Relaxed crystal structures

MnCo6Ni (Fm-3m), relaxed in r2SCAN:
{"group": "Fm-3m", "cell": {"a": 7.112}, "sites": [["Mn", "4a", 0, 0, 0], ["Ni", "4b", 0.5, 0.5, 0.5], ["Co", "24d", 0, 0.25, 0.25]]}

MnCoNi6 (P4/mmm), relaxed in r2SCAN:
{"group": "P4/mmm", "cell": {"a": 3.513, "c": 7.064}, "sites": [["Mn", "1a", 0, 0, 0], ["Co", "1b", 0, 0, 0.5], ["Ni", "1c", 0.5, 0.5, 0], ["Ni", "1d", 0.5, 0.5, 0.5], ["Ni", "4i", 0, 0.5, 0.2574]]}

MnFeNi6 (P4/mmm), relaxed in r2SCAN:
{"group": "P4/mmm", "cell": {"a": 4.992, "c": 3.532}, "sites": [["Mn", "1a", 0, 0, 0], ["Fe", "1c", 0.5, 0.5, 0], ["Ni", "2f", 0, 0.5, 0], ["Ni", "4k", 0.2531, 0.2531, 0.5]]}

MnFeNi6 (P-6m2), relaxed in r2SCAN:
{"group": "P-6m2", "cell": {"a": 4.999, "c": 4.064}, "sites": [["Mn", "1c", "1/3", "2/3", 0], ["Fe", "1f", "2/3", "1/3", 0.5], ["Ni", "3j", 0.8353, 0.1647, 0], ["Ni", "3k", 0.1627, 0.8373, 0.5]]}

MnFeNi6 (I4/mmm), relaxed in r2SCAN:
{"group": "I4/mmm", "cell": {"a": 4.993, "c": 14.1}, "sites": [["Mn", "4e", 0, 0, 0.1243], ["Fe", "4e", 0, 0, 0.3744], ["Ni", "8g", 0, 0.5, 0.125], ["Ni", "8h", 0.2535, 0.2535, 0], ["Ni", "8f", 0.25, 0.25, 0.25]]}
